Relaxed structures: Y on AlP(110)

The contact is strained to fit the semiconductor's face, in one or more orientations, and the learned potential PET-MAD chose the terminations. DFT then relaxed each cell, with the semiconductor's middle held.

A periodic cell with two interfaces (Al24P30Y17), relaxed in r2SCAN:
71
Lattice="3.8692 5.4719 0 -3.8692 5.4719 0 -0.0204 -5.1135 38.5021" pbc="T T T"
Al -1.935 2.736 0
Al 1.935 2.736 0
P 0 4.104 0
P 0 9.576 0
Al 0 0 1.935
Al 0 5.472 1.935
P -1.935 6.84 1.935
P 1.935 6.84 1.935
Al -1.935 2.736 3.869
Al 1.935 2.736 3.869
P 0 4.104 3.869
P 0 9.576 3.869
Al -0.003 0 5.801
Al -0.002 5.472 5.801
P -1.937 6.837 5.803
P 1.932 6.838 5.806
Al 1.931 2.71 7.75
P -0.006 4.073 7.722
P -0.002 9.544 7.721
Al -1.938 2.703 7.761
Al -0.012 -0.072 9.649
Al 0.003 5.399 9.652
P -1.939 6.882 9.705
P 1.93 6.876 9.719
Y 0.044 2.072 11.787
Y -0.05 7.544 11.788
P -0.008 -0.713 11.923
P -0.006 4.759 11.927
P 1.932 2.042 13.79
Y -1.946 4.786 13.915
Y 1.933 4.776 13.934
Y -0.074 2.042 15.658
Y 0.067 7.515 15.662
Y -0.032 4.775 17.549
Y -0.028 -0.696 17.598
Y 1.92 2.038 18.808
Y -1.939 2.041 18.906
Y 1.796 4.737 20.775
Y -1.918 4.816 20.767
Y -0.105 2.03 22.43
Y 0.061 7.511 22.458
P -0.072 -0.7 22.612
P 1.914 2.036 24.32
Y -1.987 4.76 24.511
Y 1.944 4.786 24.655
P -1.99 2.06 24.764
Al -0.298 6.934 25.842
Y 0.295 2.095 26.486
P -0.113 4.754 26.648
P -0.017 -0.634 26.689
Al -2.605 2.977 27.009
Al -0.023 5.906 28.737
P 1.895 1.752 28.801
Al 0.079 0.266 28.924
P -1.858 1.733 28.855
Al 1.863 3.049 30.741
P 0 4.508 30.707
P -0.041 -1.091 30.808
Al -1.906 3.121 30.785
Al -0.013 0.35 32.702
P -1.942 1.725 32.695
P 1.911 1.72 32.702
Al -0.017 5.829 32.678
P -0.02 -1.01 34.633
Al -1.955 3.094 34.633
Al 1.914 3.094 34.633
P -0.02 4.462 34.633
Al -0.02 0.358 36.567
P -1.955 1.726 36.567
P 1.914 1.726 36.567
Al -0.02 5.83 36.567

A periodic cell with two interfaces (Al41P48Y30), relaxed in r2SCAN:
119
Lattice="3.8692 5.4719 0 -7.7385 5.4719 0 0.0023 -3.1519 43.4134" pbc="T T T"
Al -1.935 2.736 0
Al 1.935 2.736 0
P -3.869 4.104 0
P 0 4.104 0
Al -1.935 8.208 0
P -3.869 9.576 0
Al 0 0 1.935
P -1.935 1.368 1.935
Al -3.869 5.472 1.935
Al 0 5.472 1.935
P -5.804 6.84 1.935
P -1.935 6.84 1.935
Al -1.935 2.736 3.869
Al 1.935 2.736 3.869
P -3.869 4.104 3.869
P 0 4.104 3.869
Al -1.935 8.208 3.869
P -3.869 9.576 3.869
Al -0.013 -0.006 5.809
P -1.942 1.378 5.822
Al -3.861 5.48 5.808
Al -0.011 5.484 5.811
P -5.814 6.827 5.79
P -1.931 6.859 5.807
Al 1.88 2.701 7.739
P -0.022 4.09 7.741
P -3.89 9.504 7.702
Al -1.961 2.724 7.792
P -3.857 4.157 7.77
Al -1.888 8.222 7.759
Al 0.007 -0.038 9.563
Al -3.89 5.69 9.598
Al -0.028 5.393 9.695
P -5.895 6.93 9.705
P -1.879 6.934 9.714
P -1.916 1.394 9.765
Y -3.857 2.138 11.73
P -3.815 4.93 11.788
P -3.97 9.88 11.774
Y 0.169 2.036 11.935
P -0.226 4.732 12.082
Al -3.428 7.405 12.6
Al 1.9 5.38 12.826
Al -5.773 4.206 12.888
Al -2.128 1.943 14.305
P -5.289 7.383 14.257
Y -3.282 4.873 14.422
Y 0.415 0.012 15.103
Y 0.278 3.806 15.071
Y -1.413 7.641 15.073
P -1.258 5.414 16.715
P -6.305 3.765 16.986
P 0.133 1.865 17.063
Y -4.937 7.989 17.148
Y -2.503 1.044 17.341
Y -3.746 4.436 17.881
Y -1.89 7.21 18.82
Y 0.604 -0.031 18.947
Y -0.238 3.82 18.869
Y -3.023 2.619 20.809
Y -4.567 6.244 21.098
Y 2.213 4.594 21.417
Y -6.201 3.179 21.94
Y -0.02 2.194 22.049
Y -1.137 5.473 22.036
Y -3.646 4.314 23.939
Y 0.957 -0.019 23.972
Y 2.777 2.762 24.335
Y -2.458 0.917 24.536
Y -0.411 3.496 25.316
Y -2.045 7.098 25.528
P -4.619 6.08 26.19
Y 0.644 -0.459 27.138
P -1.407 1.552 27.063
Y -3.231 3.745 27.144
P -5.552 2.685 28.102
Y 0.166 5.954 28.513
Y -3.983 6.988 28.899
Y -0.203 2.504 29.297
P 2.18 3.984 29.529
P -2.104 4.562 29.501
Al 0.591 -0.587 29.988
Y -4.477 3.525 30.505
Al -1.975 -0.451 31.694
P -3.855 1.031 31.675
P -4.003 6.456 31.742
P -0.195 1.137 31.773
Al -1.974 5.244 31.764
Al -6.021 5.313 32.213
Al -3.824 2.296 33.718
P 1.902 3.711 33.683
P -1.968 3.768 33.68
Al -3.938 7.765 33.702
Al -0.057 2.392 33.764
P -5.827 3.614 33.813
Al -1.945 -0.416 35.644
P -3.877 0.954 35.658
P -0.011 0.957 35.656
Al -5.816 5.038 35.716
Al -1.968 5.077 35.656
P -3.908 6.432 35.668
Al -3.87 2.32 37.607
Al -0.011 2.318 37.606
P -5.817 3.673 37.632
P -1.941 3.699 37.591
P 1.921 3.696 37.592
Al -3.891 7.79 37.611
Al -1.932 -0.416 39.544
P -3.867 0.952 39.544
P 0.002 0.952 39.544
Al -5.802 5.056 39.544
Al -1.932 5.056 39.544
P -3.867 6.424 39.544
Al -3.867 2.32 41.479
Al 0.002 2.32 41.479
P -5.802 3.688 41.479
P -1.932 3.688 41.479
P 1.937 3.688 41.479
Al -3.867 7.792 41.479
